Relaxed point defects in SmBi3O6 (R3)

Each is one defect in a periodic cell, named by the atoms that it adds and removes. Nearby atoms may have rearranged, and its site needn't be the most stable one. Unless it was free, the lattice is the bulk crystal's, which may come from another functional.

One O vacancy (Bi18O35Sm6, charge +2), loosely relaxed in r2SCAN:
59
Lattice="-3.1261 1.8049 -9.5739 -6.2522 -7.2194 -4.7869 -9.3783 5.4146 0" pbc="T T T"
Bi -12.517 -3.594 -13.548
O -8.483 -3.902 -12.685
O -11.989 -1.394 -12.687
Bi -9.323 -1.832 -12.019
Bi -9.32 -5.377 -11.17
Bi -12.293 -0.027 -11.045
O -10.361 -3.079 -10.396
O -13.996 -1.982 -10.351
O -7.818 -1.967 -10.417
O -16.19 -0.231 -10.391
O -10.172 -0.226 -10.436
O -7.214 2.297 -10.379
O -10.871 3.351 -10.432
O -13.151 5.099 -10.353
O -13.474 2.3 -10.342
Sm -6.243 -3.558 -9.6
Sm -9.355 1.821 -9.625
Bi -9.401 -1.838 -8.758
Bi -15.563 -1.745 -8.754
Bi -12.486 3.569 -8.763
O -11.646 -2.231 -7.886
O -14.867 0.372 -7.878
O -8.547 0.382 -7.865
O -11.048 1.741 -7.886
O -8.656 3.272 -7.86
O -7.911 -3.459 -7.836
O -5.316 -2.21 -7.815
O -4.694 1.838 -7.834
O -11.623 5.818 -7.849
Bi -9.356 -5.42 -7.181
Bi -12.473 -0.105 -7.178
Bi -6.221 0.03 -7.169
Bi -9.413 5.385 -7.177
Bi -6.227 -3.613 -6.377
Bi -9.413 1.775 -6.405
O -10.381 4.189 -5.674
O -10.028 -3.941 -5.579
O -13.482 -1.347 -5.553
O -7.145 -1.332 -5.566
O -10.869 -0.306 -5.583
O -6.934 1.483 -5.583
O -7.75 -5.58 -5.543
O -4.611 -0.095 -5.471
O -13.135 1.42 -5.442
Sm -9.244 -1.822 -4.969
Sm -6.265 3.591 -4.873
Sm -12.502 3.627 -4.817
Bi -12.521 -0.005 -3.961
Bi -6.201 0.049 -3.942
O -4.78 -1.765 -3.07
O -8.891 -0.477 -3.119
O -2.269 -0.444 -3.083
O -11.771 2.116 -3.073
O -5.408 2.148 -3.132
O -7.877 3.642 -3.112
Bi -9.429 1.799 -2.408
Bi -3.121 -1.792 -1.593
Bi -6.274 3.557 -1.63
Sm -9.383 5.397 -0.054

One O vacancy (Bi18O35Sm6, charge +1, atomic moments summing to 0.7 μB), loosely relaxed in r2SCAN:
59
Lattice="-3.1261 1.8049 -9.5739 -6.2522 -7.2194 -4.7869 -9.3783 5.4146 0" pbc="T T T"
Bi -12.518 -3.597 -13.54
O -8.493 -3.956 -12.674
O -11.822 -1.426 -12.697
Bi -9.384 -1.787 -11.991
Bi -9.334 -5.382 -11.172
Bi -12.551 0.004 -11.165
Bi -6.266 0 -11.168
O -10.339 -3.116 -10.372
O -7.781 -1.972 -10.388
O -16.24 -0.272 -10.35
O -10.128 -0.292 -10.419
O -7.239 2.303 -10.376
O -10.882 3.385 -10.401
O -14.004 -2.018 -10.332
O -13.47 2.316 -10.345
O -13.149 5.103 -10.34
Sm -9.391 1.788 -9.652
Sm -15.622 1.833 -9.62
Bi -9.379 -1.817 -8.77
Bi -12.488 3.588 -8.753
Bi -15.602 -1.778 -8.737
O -7.896 -3.521 -7.861
O -11.648 -2.23 -7.857
O -14.842 0.365 -7.877
O -8.544 0.401 -7.885
O -11.029 1.763 -7.877
O -8.641 3.274 -7.886
O -11.628 5.8 -7.853
O -5.355 -2.213 -7.846
O -4.714 1.834 -7.847
Bi -12.468 -0.075 -7.188
Bi -6.213 0.029 -7.185
Bi -9.399 5.4 -7.162
Bi -6.234 -3.621 -6.396
Bi -9.386 1.801 -6.414
O -7.764 -5.603 -5.558
O -10.026 -3.927 -5.567
O -13.483 -1.336 -5.56
O -7.172 -1.319 -5.589
O -10.865 -0.283 -5.559
O -6.903 1.501 -5.588
O -10.369 4.153 -5.625
O -4.616 -0.137 -5.525
O -13.132 1.449 -5.494
Sm -9.248 -1.809 -4.919
Sm -3.134 -1.788 -4.825
Sm -6.245 3.606 -4.839
Bi -12.533 0.007 -3.964
Bi -6.234 0.037 -3.952
O -4.783 -1.76 -3.071
O -8.665 -0.407 -3.144
O -2.281 -0.426 -3.084
O -11.762 2.138 -3.072
O -5.439 2.155 -3.096
O -7.883 3.635 -3.079
Bi -9.396 1.811 -2.409
Bi -3.126 1.793 -2.397
Bi -6.257 3.58 -1.601
Sm -9.381 5.406 -0.047

One Sm vacancy (Bi18O36Sm5, charge -3), loosely relaxed in r2SCAN:
59
Lattice="-3.1261 1.8049 -9.5739 -6.2522 -7.2194 -4.7869 -9.3783 5.4146 0" pbc="T T T"
Bi -12.414 -3.508 -13.569
O -14.175 -0.152 -12.76
O -11.631 -1.495 -12.733
O -7.918 -3.964 -12.102
Bi -9.225 -1.752 -11.867
Bi -9.346 -5.428 -11.158
Bi -12.599 -0.016 -11.236
O -13.644 2.054 -10.573
O -14.017 -2.051 -10.453
O -10.929 3.273 -10.5
O -10.004 -0.263 -10.362
O -13.274 4.876 -10.411
O -10.179 -3.058 -10.197
O -7.716 -1.751 -10.213
O -16.349 -0.459 -10.216
Sm -6.405 -3.66 -9.792
Sm -9.358 1.862 -9.638
Bi -12.662 3.578 -8.789
Bi -9.362 -1.726 -8.662
O -11.831 -2.207 -8.031
O -5.442 -2.144 -8
O -14.841 0.421 -7.98
O -7.898 -3.49 -7.931
O -8.373 0.465 -7.904
O -10.936 1.75 -7.902
O -8.597 3.263 -7.843
O -12.085 5.326 -7.431
O -5.034 2.376 -7.321
Bi -9.419 -5.329 -7.238
Bi -12.494 0.005 -7.239
Bi -6.229 0.087 -7.106
Bi -9.452 5.272 -7.112
Bi -12.593 -3.552 -6.489
Bi -6.238 -3.643 -6.476
Bi -9.393 1.736 -6.368
O -10.201 -3.754 -5.828
O -10.685 -0.25 -5.802
O -7.85 -5.293 -5.634
O -13.267 -1.314 -5.628
O -7.18 -1.318 -5.637
O -13.066 1.54 -5.63
O -7.04 1.411 -5.475
O -4.678 -0.077 -5.359
O -10.272 3.982 -5.439
Sm -6.167 3.535 -5.023
Sm -9.32 -1.851 -4.926
Sm -3.126 -1.747 -4.864
Bi -12.441 -0.089 -4.021
Bi -6.269 0.043 -3.852
Bi -9.355 5.348 -3.845
O -8.639 -0.476 -3.159
O -5.461 2.188 -3.218
O -7.925 3.48 -3.25
O -2.225 -0.356 -3.126
O -11.794 2.25 -3.086
O -4.769 -1.757 -3.043
Bi -9.423 1.744 -2.461
Bi -3.006 -1.71 -1.574
O -4.147 0.58 -0.914

One Sm vacancy (Bi18O36Sm5, charge -4, atomic moments summing to 0.7 μB), loosely relaxed in r2SCAN:
59
Lattice="-3.1261 1.8049 -9.5739 -6.2522 -7.2194 -4.7869 -9.3783 5.4146 0" pbc="T T T"
Bi -12.476 -3.469 -13.57
O -11.653 -1.49 -12.759
O -14.2 -0.194 -12.809
O -7.687 -3.727 -12.014
Bi -9.161 -1.731 -11.855
Bi -9.329 -5.432 -11.475
Bi -12.649 -0.024 -11.266
O -13.757 2.02 -10.677
O -13.983 -2.067 -10.5
O -10.885 3.234 -10.54
O -10.03 -0.258 -10.359
O -16.347 -0.482 -10.27
O -13.226 4.848 -10.334
O -10.121 -3.061 -10.211
O -7.722 -1.658 -10.16
Sm -6.482 -3.657 -9.822
Sm -9.348 1.849 -9.653
Bi -12.713 3.434 -8.738
Bi -9.395 -1.696 -8.65
O -11.843 -2.219 -8.051
O -5.47 -2.133 -7.996
O -14.849 0.46 -7.997
O -7.915 -3.466 -7.895
O -8.354 0.464 -7.885
O -10.916 1.699 -7.933
O -8.606 3.243 -7.849
Bi -9.417 -5.326 -7.278
Bi -12.497 0.009 -7.23
O -5.268 2.477 -7.175
O -12.149 4.858 -7.155
Bi -6.235 0.103 -7.059
Bi -9.467 5.23 -7.106
Bi -12.593 -3.551 -6.495
Bi -6.246 -3.638 -6.462
Bi -9.415 1.699 -6.354
O -10.239 -3.761 -5.853
O -10.638 -0.291 -5.887
O -12.997 1.604 -5.664
O -7.864 -5.287 -5.637
O -7.156 -1.349 -5.618
O -13.259 -1.239 -5.566
O -7.125 1.369 -5.402
O -10.179 3.964 -5.383
O -4.727 0.006 -5.307
Sm -6.135 3.492 -5.055
Sm -9.306 -1.877 -4.969
Sm -3.097 -1.643 -4.935
Bi -12.328 -0.022 -3.977
Bi -9.314 5.357 -3.853
Bi -6.301 0.041 -3.795
O -8.7 -0.486 -3.212
O -5.496 2.181 -3.201
O -7.942 3.499 -3.243
O -2.18 -0.307 -3.129
O -11.718 2.325 -3.115
O -4.728 -1.748 -3.033
Bi -9.423 1.752 -2.444
Bi -2.966 -1.68 -1.586
O -4.146 0.557 -0.951

One Bi vacancy (Bi17O36Sm6, charge -3), loosely relaxed in r2SCAN:
59
Lattice="-3.1261 1.8049 -9.5739 -6.2522 -7.2194 -4.7869 -9.3783 5.4146 0" pbc="T T T"
Sm -9.382 -5.4 -14.125
O -8.467 -3.664 -12.943
O -14.177 -0.023 -12.676
O -11.739 -1.441 -12.615
Bi -9.391 -1.87 -11.92
Bi -12.574 -0.029 -11.167
Bi -6.227 0.046 -11.14
O -13.577 2.313 -10.443
O -10.945 3.345 -10.421
O -13.163 5.131 -10.42
O -10.327 -3.053 -10.261
O -7.765 -1.951 -10.293
O -16.148 -0.335 -10.283
O -13.895 -2.034 -10.242
O -10.099 -0.258 -10.218
Sm -6.292 -3.615 -9.606
Sm -9.386 1.819 -9.636
Bi -6.264 3.526 -8.776
Bi -12.461 3.658 -8.785
Bi -15.532 -1.811 -8.705
Bi -9.388 -1.759 -8.702
O -11.45 5.59 -8.169
O -5.054 1.711 -8.138
O -5.42 -2.244 -7.857
O -14.793 0.377 -7.865
O -8.539 0.427 -7.892
O -10.989 1.911 -7.876
O -8.516 3.207 -7.895
O -7.876 -3.59 -7.818
O -11.688 -2.219 -7.835
Bi -9.361 -5.381 -7.231
Bi -12.469 0.001 -7.215
Bi -6.178 0.022 -7.17
Bi -9.448 5.447 -7.156
Bi -6.239 -3.629 -6.36
Bi -9.358 1.802 -6.395
O -10.801 -0.191 -5.689
O -7.752 -5.595 -5.621
O -10.05 -3.902 -5.649
O -13.466 -1.27 -5.639
O -6.926 1.46 -5.558
O -13.046 1.551 -5.609
O -7.265 -1.414 -5.461
O -4.706 -0.25 -5.5
O -10.325 4.091 -5.506
Sm -9.422 -1.842 -4.83
Sm -3.115 -1.718 -4.818
Sm -6.166 3.531 -4.831
Bi -12.58 0.073 -3.993
Bi -6.285 -0.082 -3.932
O -8.62 -0.399 -3.078
O -2.289 -0.393 -3.056
O -11.789 2.203 -3.074
O -7.861 3.548 -3.099
O -4.778 -1.749 -3.037
O -5.454 2.163 -3.039
Bi -9.442 1.778 -2.437
Bi -6.285 3.607 -1.59
O -4.122 0.515 -0.831

One interstitial O atom (Bi18O37Sm6, charge -2), loosely relaxed in r2SCAN:
61
Lattice="-3.1261 1.8049 -9.5739 -6.2522 -7.2194 -4.7869 -9.3783 5.4146 0" pbc="T T T"
Bi -12.547 -3.584 -13.571
O -8.503 -3.992 -12.719
O -11.744 -1.514 -12.676
O -14.164 -0.177 -12.718
Bi -9.403 -1.759 -12.067
Bi -12.601 -0.016 -11.203
Bi -9.42 -5.334 -11.137
Bi -6.226 -0.097 -11.13
O -13.496 2.198 -10.567
O -10.785 3.386 -10.631
O -7.823 -1.962 -10.507
O -10.354 -3.139 -10.416
O -14.083 -2.061 -10.444
O -16.267 -0.287 -10.359
O -10.045 -0.288 -10.419
Sm -6.267 -3.513 -9.689
Sm -9.457 1.831 -9.663
O -5.569 -1.297 -9.118
Bi -9.369 -1.759 -8.812
Bi -12.795 3.727 -8.827
O -11.674 -2.176 -7.945
O -8.514 0.331 -7.917
O -14.701 0.698 -7.936
O -11.034 1.727 -7.905
O -8.608 3.21 -7.896
O -11.958 5.708 -7.852
O -7.637 -3.19 -7.82
O -4.817 1.899 -7.812
Bi -12.465 0.022 -7.186
Bi -9.425 5.359 -7.188
Bi -6.109 -0.1 -7.104
O -4.701 -1.978 -6.78
Bi -9.348 1.716 -6.419
Bi -6.127 -3.565 -6.265
O -7.799 -5.662 -5.567
O -10.014 -3.907 -5.608
O -10.826 -0.27 -5.595
O -13.5 -1.366 -5.542
O -13.084 1.369 -5.458
O -10.378 4.101 -5.491
O -7.133 -1.349 -5.422
O -7.09 1.538 -5.437
O -4.578 0.229 -5.28
Sm -9.322 -1.854 -4.869
Sm -3.262 -1.763 -4.875
Sm -6.266 3.611 -4.902
Bi -9.459 5.397 -3.973
Bi -12.502 -0.073 -3.94
Bi -6.266 0.081 -3.855
O -4.853 -1.799 -3.178
O -7.873 3.655 -3.172
O -8.631 -0.487 -3.105
O -2.29 -0.309 -3.146
O -11.76 2.174 -3.074
O -5.367 2.257 -3.147
Bi -9.323 1.779 -2.51
Bi -3.142 1.758 -2.427
Bi -6.274 3.611 -1.663
O -9.888 3.399 -1.039
O -4.21 0.593 -0.908
Sm -0.016 0.001 -0.033

One interstitial Sm atom (Bi18O36Sm7, charge +3), loosely relaxed in r2SCAN:
61
Lattice="-3.1261 1.8049 -9.5739 -6.2522 -7.2194 -4.7869 -9.3783 5.4146 0" pbc="T T T"
Sm -9.331 -5.355 -14.236
Bi -12.553 -3.461 -13.601
O -11.605 -1.488 -12.779
O -14.198 -0.304 -12.819
O -8.235 -4.045 -12.526
Bi -9.142 -1.772 -11.834
Bi -12.557 -0.19 -11.307
Bi -8.976 -5.117 -10.823
O -14.084 -2.171 -10.646
O -10.749 3.442 -10.565
O -16.23 -0.383 -10.404
O -13.018 5.189 -10.353
O -10.186 -0.349 -10.339
O -13.325 2.233 -10.313
O -10.382 -3.096 -10.225
O -7.61 -2.09 -10.206
Sm -9.328 1.796 -9.77
Sm -15.403 1.62 -9.617
Bi -12.434 3.563 -8.799
Bi -10.181 -1.735 -8.668
O -12.194 -2.064 -8.267
O -5.194 -2.253 -7.957
Sm -7.303 -1.378 -7.998
O -8.549 0.456 -8.046
O -11.027 1.774 -8.007
O -8.61 3.238 -7.986
O -7.757 -3.568 -7.759
O -14.905 0.251 -7.804
O -3.035 0.481 -7.513
O -4.761 2.508 -7.406
Bi -9.417 5.262 -7.295
Bi -12.662 0.11 -7.185
Bi -5.278 0.517 -7.088
Bi -9.426 1.725 -6.518
Bi -6.304 -3.905 -6.185
O -10.097 -3.93 -5.757
O -10.85 -0.296 -5.773
O -6.887 1.309 -5.658
O -7.215 -1.516 -5.631
O -10.395 4.003 -5.588
O -7.691 -5.598 -5.503
O -13.55 -1.262 -5.526
O -13.116 1.48 -5.48
O -4.484 0.021 -5.209
Sm -6.334 3.428 -5.136
Sm -9.418 -1.887 -4.956
Sm -12.502 3.579 -4.765
Bi -12.38 -0.091 -4.001
Bi -6.421 -0.116 -4.034
Bi -9.359 5.205 -4.006
O -7.963 3.379 -3.371
O -8.741 -0.462 -3.189
O -5.433 2.204 -3.209
O -2.17 -0.436 -3.066
O -11.726 2.173 -3.012
O -4.763 -1.776 -2.907
Bi -9.434 1.711 -2.471
Bi -3.244 1.771 -2.499
Bi -6.456 3.466 -1.774
Bi -2.971 -1.75 -1.542
O -4.056 0.49 -0.924

One interstitial Sm atom (Bi18O36Sm7, charge +2, atomic moments summing to 0.8 μB), loosely relaxed in r2SCAN:
61
Lattice="-3.1261 1.8049 -9.5739 -6.2522 -7.2194 -4.7869 -9.3783 5.4146 0" pbc="T T T"
Sm -9.314 -5.396 -14.241
Bi -12.472 -3.425 -13.579
O -11.529 -1.436 -12.904
O -14.153 -0.258 -12.769
O -8.253 -4.144 -12.531
Bi -9.106 -1.755 -11.873
Bi -12.421 -0.145 -11.361
Bi -9.055 -5.128 -10.829
O -9.908 -0.095 -10.671
O -14.025 -2.13 -10.587
O -10.854 3.36 -10.489
O -7.478 -2.147 -10.337
O -16.306 -0.465 -10.338
O -13.344 2.095 -10.258
O -13.053 5.158 -10.346
O -10.457 -2.807 -10.234
Sm -9.24 1.914 -9.761
Sm -15.423 1.523 -9.594
Bi -12.457 3.48 -8.798
Bi -10.427 -1.28 -8.738
Sm -7.419 -1.438 -8.133
O -8.502 0.512 -8.072
O -12.261 -2.263 -8.022
O -11.005 1.81 -7.969
O -5.294 -2.34 -7.91
O -8.547 3.282 -7.921
O -7.789 -3.635 -7.777
O -14.936 0.187 -7.727
O -3.108 0.483 -7.499
O -4.845 2.517 -7.222
Bi -9.359 5.294 -7.248
Bi -12.733 0.041 -7.127
Bi -5.411 0.5 -7.089
Bi -9.397 1.76 -6.496
Bi -6.308 -3.817 -6.19
O -10.122 -3.938 -5.738
O -7.259 -1.47 -5.731
O -10.892 -0.248 -5.704
O -6.892 1.321 -5.601
O -10.325 3.954 -5.594
O -13.517 -1.324 -5.484
O -13.186 1.452 -5.462
O -7.648 -5.599 -5.44
O -4.528 -0.02 -5.262
Sm -6.28 3.444 -5.062
Sm -9.432 -1.865 -5.025
Sm -12.487 3.575 -4.864
Bi -6.41 -0.155 -4.019
Bi -12.375 -0.066 -3.952
Bi -9.356 5.154 -3.968
O -8.736 -0.43 -3.28
O -7.997 3.256 -3.327
O -4.673 -1.814 -3.063
O -2.159 -0.423 -3.14
O -5.453 2.087 -3.134
O -11.662 2.195 -3.134
Bi -9.419 1.693 -2.465
Bi -3.236 1.794 -2.496
Bi -6.437 3.447 -1.718
Bi -2.96 -1.77 -1.627
O -3.97 0.479 -0.903

One interstitial Bi atom (Bi19O36Sm6, charge +5), loosely relaxed in r2SCAN:
61
Lattice="-3.1261 1.8049 -9.5739 -6.2522 -7.2194 -4.7869 -9.3783 5.4146 0" pbc="T T T"
O -8.575 -4.018 -12.779
O -14.101 0.065 -12.596
O -11.662 -1.46 -12.538
Bi -15.494 -1.844 -12.103
Bi -9.46 -1.877 -11.977
Bi -12.451 0.017 -11.156
O -16.331 -0.592 -10.473
O -13.028 5.156 -10.471
O -10.295 -3.179 -10.421
O -13.957 2.533 -10.373
O -14.072 -2.066 -10.341
O -9.895 -0.385 -10.322
O -10.825 3.325 -10.343
O -7.524 -2.194 -10.137
Sm -12.465 -3.546 -9.645
Bi -5.657 -1.232 -9.485
Sm -15.706 1.23 -9.463
Sm -9.319 1.707 -9.492
Bi -9.389 -1.844 -8.712
Bi -12.1 3.693 -8.699
Bi -6.225 3.523 -8.647
O -4.81 1.788 -7.965
O -11.571 5.779 -8.038
O -8.049 -3.867 -7.862
O -11.712 -2.144 -7.855
O -11.015 1.932 -7.79
O -8.36 3.015 -7.787
O -5.429 -2.512 -7.718
O -8.756 0.229 -7.693
O -15.022 -0.013 -7.596
Bi -12.529 -0.075 -7.157
Bi -9.431 -5.204 -7.042
Bi -6.452 0.178 -6.908
Bi -12.431 -3.577 -6.352
Bi -3.175 1.754 -6.448
Bi -6.281 -3.815 -6.197
Bi -9.465 1.849 -6.228
O -10.442 4.02 -5.902
O -7.864 -5.673 -5.618
O -9.995 -3.784 -5.554
O -4.656 -0.054 -5.624
O -13.281 -1.423 -5.47
O -10.939 -0.089 -5.528
O -13.4 1.356 -5.534
O -7.167 -1.262 -5.363
O -6.958 1.562 -5.371
Sm -12.69 3.513 -5.356
Sm -15.553 -1.776 -4.962
Sm -9.373 -1.677 -4.806
Bi -9.54 5.078 -4.118
Bi -12.541 -0.027 -3.902
Bi -6.2 -0.017 -3.829
O -4.774 -1.831 -3.458
O -11.354 2.914 -3.543
O -2.627 0.336 -3.444
O -5.05 2.336 -3.142
O -7.793 3.434 -3.078
O -8.471 -0.411 -2.99
Bi -9.349 1.869 -2.452
Bi -3.169 -1.317 -2.201
O -4.176 0.626 -0.878

One interstitial Bi atom (Bi19O36Sm6, charge +3), loosely relaxed in r2SCAN:
61
Lattice="-3.1261 1.8049 -9.5739 -6.2522 -7.2194 -4.7869 -9.3783 5.4146 0" pbc="T T T"
Bi -12.563 -3.369 -13.606
O -11.491 -1.402 -12.851
O -14.12 -0.352 -12.865
O -8.325 -3.983 -12.627
Bi -9.178 -1.747 -11.848
Bi -12.507 -0.163 -11.367
Bi -8.945 -5.045 -10.866
O -14.058 -2.142 -10.635
O -16.189 -0.334 -10.467
O -10.759 3.455 -10.478
O -13.085 5.229 -10.402
O -7.505 -2.201 -10.282
O -10.13 -0.334 -10.3
O -13.331 2.251 -10.256
O -10.383 -3.063 -10.234
Sm -9.346 1.805 -9.662
Sm -15.364 1.584 -9.527
Bi -12.413 3.578 -8.759
Bi -10.136 -1.752 -8.633
O -12.181 -2.06 -8.221
Bi -7.237 -1.35 -8.038
O -8.797 0.374 -7.891
O -11.104 1.888 -7.898
O -8.586 3.171 -7.882
O -7.739 -3.446 -7.732
O -5.149 -2.392 -7.732
O -14.997 0.191 -7.684
O -3.044 0.594 -7.571
O -4.895 2.618 -7.37
Bi -9.37 5.263 -7.307
Bi -12.697 0.087 -7.152
Bi -5.275 0.592 -7.073
Bi -9.478 1.75 -6.39
Bi -6.271 -3.809 -6.114
O -10.136 -3.854 -5.827
O -7.163 -1.472 -5.698
O -10.91 -0.258 -5.735
O -6.916 1.323 -5.651
O -10.416 4.057 -5.609
O -7.787 -5.57 -5.495
O -13.521 -1.304 -5.516
O -13.171 1.443 -5.424
O -4.457 0.107 -5.189
Sm -6.319 3.444 -5.138
Sm -9.393 -1.827 -5.042
Sm -6.233 -7.116 -4.751
Sm -3.149 -1.815 -4.815
Bi -12.407 -0.088 -3.957
Bi -6.386 -0.056 -4.013
Bi -9.373 5.199 -4
O -7.976 3.4 -3.359
O -8.749 -0.415 -3.237
O -5.463 2.173 -3.209
O -2.191 -0.425 -3.09
O -11.677 2.197 -3.098
O -4.766 -1.781 -2.991
Bi -3.258 1.751 -2.48
Bi -9.425 1.743 -2.439
Bi -6.42 3.488 -1.766
Bi -2.963 -1.792 -1.593
O -4.11 0.527 -0.894

O in place of one Sm atom (Bi18O37Sm5, charge -3), loosely relaxed in r2SCAN:
60
Lattice="-3.1261 1.8049 -9.5739 -6.2522 -7.2194 -4.7869 -9.3783 5.4146 0" pbc="T T T"
Bi -12.634 -3.525 -13.459
O -14.227 -0.112 -12.773
O -11.689 -1.476 -12.682
O -7.76 -4.073 -12.066
Bi -9.263 -1.728 -11.891
Bi -12.634 -0.004 -11.217
O -13.704 2.103 -10.701
O -10.911 3.237 -10.566
O -13.964 -2.008 -10.462
O -10.033 -0.301 -10.403
O -13.259 4.865 -10.392
O -7.736 -1.77 -10.268
O -10.179 -3.126 -10.175
O -16.476 -0.522 -10.085
Sm -6.451 -3.698 -9.878
Sm -12.455 -3.627 -9.694
Sm -9.394 1.815 -9.66
Bi -12.745 3.517 -8.776
Bi -9.303 -1.834 -8.649
Bi -15.691 -1.756 -8.392
O -14.662 0.479 -8.189
O -5.475 -2.116 -8.107
O -7.919 -3.575 -8.008
O -11.696 -2.277 -7.917
O -8.29 0.48 -7.886
O -10.869 1.699 -7.917
O -8.6 3.281 -7.855
O -5.076 2.309 -7.373
O -12.208 5.12 -7.261
Bi -12.356 -0.032 -7.247
Bi -6.221 0.111 -7.059
Bi -9.492 5.241 -6.944
Bi -6.036 -3.744 -6.549
Bi -3.174 1.735 -6.397
Bi -9.363 1.702 -6.331
O -6.686 -5.926 -5.933
O -10.578 -0.265 -5.831
O -13.101 1.655 -5.829
O -10.145 -3.848 -5.695
O -7.944 -5.203 -5.602
O -13.189 -1.305 -5.599
O -7.093 -1.286 -5.529
O -7.039 1.457 -5.41
O -10.226 3.942 -5.323
O -4.612 0.089 -5.215
Sm -9.24 -1.887 -4.926
Sm -3.115 -1.708 -4.885
Bi -12.388 -0.17 -3.942
Bi -6.3 0.035 -3.792
O -8.681 -0.479 -3.187
O -2.266 -0.314 -3.064
O -5.502 2.195 -3.104
O -11.785 2.297 -3.101
O -7.894 3.618 -3.145
O -4.805 -1.786 -3.041
Bi -9.437 1.748 -2.485
Bi -3.289 1.88 -2.476
Bi -6.376 3.66 -1.587
Bi -3.003 -1.753 -1.55
O -4.151 0.571 -0.85

O in place of one Sm atom (Bi18O37Sm5, charge -2, atomic moments summing to 0.9 μB), loosely relaxed in r2SCAN:
60
Lattice="-3.1261 1.8049 -9.5739 -6.2522 -7.2194 -4.7869 -9.3783 5.4146 0" pbc="T T T"
O -14.292 -0.09 -12.753
O -11.9 -1.6 -12.646
O -7.824 -4.019 -12.093
Bi -9.236 -1.713 -11.838
Bi -12.681 -0.006 -11.18
O -13.722 2.073 -10.703
O -10.884 3.237 -10.565
O -14.051 -1.976 -10.395
O -10.052 -0.286 -10.375
O -13.251 4.853 -10.416
O -7.742 -1.762 -10.248
O -10.15 -3.152 -10.11
O -16.496 -0.5 -10.146
Sm -6.459 -3.697 -9.856
Sm -9.39 1.808 -9.648
Bi -12.698 3.558 -8.769
Bi -6.366 3.663 -8.708
Bi -9.304 -1.85 -8.607
O -5.458 -2.116 -8.074
O -14.701 0.461 -8.127
O -7.891 -3.545 -7.981
O -11.759 -2.24 -7.971
O -8.292 0.52 -7.858
O -10.829 1.864 -7.867
O -8.396 3.371 -7.874
Bi -12.364 0.009 -7.261
O -12.245 5.206 -7.341
O -5.213 2.408 -7.145
Bi -6.237 0.154 -7.004
Bi -9.481 5.261 -7.006
Bi -6.006 -3.608 -6.565
Bi -12.642 -3.526 -6.43
Bi -3.158 1.77 -6.369
Bi -9.368 1.678 -6.291
O -10.535 -0.237 -5.856
O -13.096 1.696 -5.867
O -6.628 -6.072 -5.839
O -10.065 -3.876 -5.778
O -7.782 -5.384 -5.689
O -13.14 -1.276 -5.648
O -7.1 -1.321 -5.522
O -10.231 3.962 -5.367
O -7.073 1.391 -5.336
O -4.603 0.072 -5.171
Sm -6.189 3.564 -4.982
Sm -9.262 -1.905 -4.905
Sm -12.479 3.712 -4.87
Bi -12.417 -0.14 -3.931
Bi -6.289 -0.004 -3.756
Bi -9.392 5.409 -3.724
O -5.487 2.216 -3.16
O -7.912 3.579 -3.172
O -4.795 -1.856 -3.052
O -8.652 -0.569 -3.149
O -2.249 -0.339 -3.071
O -11.757 2.286 -3.112
Bi -3.365 1.84 -2.55
Bi -9.424 1.714 -2.455
Bi -2.973 -1.749 -1.562
O -4.23 0.538 -1.015

O in place of one Sm atom (Bi18O37Sm5, charge -4, atomic moments summing to 0.7 μB), loosely relaxed in r2SCAN:
60
Lattice="-3.1261 1.8049 -9.5739 -6.2522 -7.2194 -4.7869 -9.3783 5.4146 0" pbc="T T T"
Bi -12.696 -3.484 -13.416
O -14.223 -0.155 -12.812
O -11.687 -1.484 -12.706
O -7.682 -3.871 -12.015
Bi -9.204 -1.74 -11.855
Bi -12.659 -0.039 -11.241
O -13.785 2.066 -10.796
O -13.866 -2.099 -10.607
O -10.888 3.208 -10.56
O -10.046 -0.316 -10.357
O -13.23 4.836 -10.337
O -10.105 -3.118 -10.188
O -7.717 -1.69 -10.211
O -16.359 -0.492 -10.155
Sm -6.473 -3.661 -9.865
Sm -9.388 1.804 -9.661
Bi -12.738 3.437 -8.728
Bi -9.335 -1.799 -8.633
Bi -15.704 -1.76 -8.406
O -14.592 0.572 -8.179
O -5.493 -2.072 -8.056
O -11.707 -2.286 -7.979
O -7.884 -3.569 -7.945
O -8.331 0.46 -7.857
O -10.892 1.68 -7.926
O -8.615 3.261 -7.893
Bi -12.407 -0.003 -7.239
O -5.371 2.5 -7.093
O -12.153 4.845 -7.132
Bi -6.229 0.1 -7.01
Bi -9.484 5.227 -6.962
Bi -3.146 1.795 -6.622
Bi -6.076 -3.71 -6.541
Bi -12.628 -3.532 -6.414
Bi -9.39 1.666 -6.321
O -6.714 -5.905 -6.061
O -10.195 -3.801 -5.788
O -10.54 -0.273 -5.844
O -13.028 1.661 -5.796
O -7.955 -5.247 -5.587
O -13.156 -1.281 -5.559
O -7.117 -1.335 -5.558
O -7.154 1.37 -5.325
O -10.162 3.988 -5.266
O -4.709 0.032 -5.247
Sm -6.158 3.503 -4.962
Sm -9.242 -1.914 -4.942
Sm -3.098 -1.649 -4.918
Bi -12.296 -0.114 -3.931
Bi -6.33 0.007 -3.76
O -8.688 -0.502 -3.2
O -7.921 3.641 -3.162
O -2.24 -0.299 -3.085
O -5.536 2.155 -3.111
O -11.72 2.344 -3.111
O -4.751 -1.798 -3.018
Bi -3.3 1.888 -2.492
Bi -9.438 1.749 -2.448
Bi -2.984 -1.734 -1.549
O -4.169 0.542 -0.894
